Relaxed surfaces of Ga2GeZnP4 (I-4)

Miller indices refer to the conventional cell with roughly a = 5.5 Å, c = 10.8 Å. A slab's termination, or an adsorbate's site, needn't be the most stable one. Unless it was free, the lattice is the bulk crystal's, which may come from another functional.

A (102) slab (12 Ga, 6 Ge, 24 P and 6 Zn atoms), relaxed in r2SCAN with the first 16 atoms held:
48
Lattice="5.4329 0 0 0 15.3735 0 0 0 23.5813" pbc="T T F"
P 1.346 0.027 10.823
Zn 2.716 1.93 10.828
P 1.375 3.855 10.813
Ge 2.716 5.774 10.828
P 1.371 7.69 10.846
Ga 2.716 9.617 10.828
P 1.342 11.524 10.831
Ga 2.716 13.46 10.828
P 4.062 5.793 12.745
P 4.091 9.621 12.735
Ga 0 0.01 12.75
P 4.058 1.917 12.753
Ga 0 3.854 12.75
Zn 0 7.697 12.75
Ge 0 11.541 12.75
P 4.087 13.457 12.768
P 1.312 11.506 6.747
P 1.223 3.849 6.755
P 1.187 7.773 6.799
P 1.181 15.372 6.879
Zn 2.332 5.794 7.338
Ga 2.362 1.981 7.411
Ge 2.337 9.608 7.426
Ga 2.375 13.446 7.409
Ga 0.08 3.87 8.802
Zn 0.048 11.532 8.827
Ge 5.424 0.02 8.891
P 4.123 1.945 8.934
P 4.065 5.753 8.892
Ga 0.006 7.669 8.869
P 4.093 9.639 8.908
P 4.123 13.447 8.903
P 1.401 -0.001 14.659
Ge 2.732 1.933 14.722
P 1.371 3.839 14.703
Ga 2.749 5.736 14.722
P 1.401 7.681 14.653
Ga 2.704 9.647 14.681
P 1.373 11.589 14.659
Zn 2.812 13.48 14.799
Ge 5.091 7.697 16.106
Zn 5.07 3.816 16.228
Ga 5.07 11.587 16.197
Ga 5.051 15.361 16.196
P 3.844 1.906 16.748
P 3.998 5.837 16.746
P 3.961 9.59 16.728
P 3.981 13.448 16.898

A (100) slab (8 Ga, 4 Ge, 16 P and 4 Zn atoms), relaxed in r2SCAN:
32
Lattice="5.4329 0 0 0 10.8756 0 0 0 24.8388" pbc="T T F"
P 4.532 2.084 6.976
P 0.636 3.733 7.018
Ga 2.608 2.9 8.266
Ge 5.097 5.5 8.409
Ga 5.146 0.556 8.604
Zn 3.374 7.368 8.612
P 1.358 6.68 9.626
P 4.111 9.499 9.555
P 1.522 1.376 9.74
P 3.943 4.069 9.828
Zn 5.392 2.682 11.029
Ga 0.091 8.14 10.981
Ge 2.762 10.793 11.044
Ga 2.632 5.412 11.163
P 4.052 1.341 12.419
P 4.098 6.779 12.42
P 1.441 9.443 12.372
P 1.276 4.006 12.467
Ga 0.084 10.85 13.675
Ge 5.387 5.355 13.795
Zn 2.758 8.12 13.809
Ga 2.626 2.702 13.858
P 4.207 9.507 15.011
P 1.194 6.814 15.098
P 1.358 1.243 15.213
P 4.039 4.061 15.284
Zn 4.775 1.93 16.227
Ga 3.003 5.994 16.235
Ge 3.053 0.062 16.43
Ga 0.109 8.338 16.573
P 2.08 9.171 17.821
P 3.617 7.522 17.863

A (110) slab (6 Ga, 3 Ge, 12 P and 3 Zn atoms), relaxed in r2SCAN with the first 8 atoms held:
24
Lattice="6.6579 0 0 -2.2246 6.2753 0 0 0 23.5674" pbc="T T F"
Ga 0 0 10.815
P 0.003 2.375 10.812
Ge 2.217 3.138 10.815
P 2.196 5.479 10.817
Zn 3.329 0 12.735
P 3.332 2.346 12.715
Ga -1.112 3.138 12.735
P -1.105 5.488 12.756
P -0.097 2.378 6.671
P 2.148 5.589 6.795
Ge 6.413 0.228 7.371
Ga 1.917 3.31 7.383
Zn -1.066 3.088 8.822
P -1.097 5.45 8.849
P 3.358 2.345 8.909
Ga 1.111 6.27 8.87
P 0.002 2.337 14.642
P 2.235 5.484 14.649
Ge -2.221 6.272 14.706
Ga 2.25 3.108 14.762
Ga 3.045 0.277 16.152
Zn 5.22 3.301 16.181
P -1.219 5.575 16.643
P 3.182 2.447 16.795

A (121) slab (10 Ga, 5 Ge, 20 P and 5 Zn atoms), relaxed in r2SCAN with the first 14 atoms held:
40
Lattice="6.6579 0 0 -0.008 10.1666 0 0 0 25.4836" pbc="T T F"
Zn 1.104 7.987 10.807
P 2.214 2.159 11.114
Ge 0 1.452 11.4
P 1.101 5.823 11.712
Ga 5.546 5.082 11.993
P 0.013 9.449 12.282
Ga 4.433 8.713 12.586
P 5.539 2.898 12.862
Zn 3.329 2.177 13.178
P 4.431 6.515 13.486
Ge 2.217 5.808 13.771
P 3.325 0.013 14.084
Ga 1.104 9.439 14.364
P 2.238 3.639 14.653
P 3.058 7.995 7.123
P 2.453 10.155 7.415
Ga 1.328 6.556 7.776
P 1.355 4.291 7.894
Ga 0.342 10.097 8.327
Zn 5.938 3.835 8.721
P 6.449 7.93 8.768
Ge 4.239 7.351 9.095
P 5.581 1.529 9.288
Ga 3.324 0.675 9.569
P 4.387 5.125 9.87
Ga 2.15 4.341 10.137
P 3.284 8.764 10.613
Ga 6.649 2.899 14.929
P 1.06 7.256 15.213
Zn 5.465 6.634 15.644
P 6.561 0.675 15.825
Ge 4.313 10.119 16.215
P 5.568 4.426 16.424
Ga 3.419 3.515 16.797
Ga 2.559 6.985 16.992
P 4.537 8.074 17.294
Zn 1.269 1.323 17.542
P 3.506 1.404 17.832
Ge 0.524 3.728 17.944
P 2.316 5.074 18.302
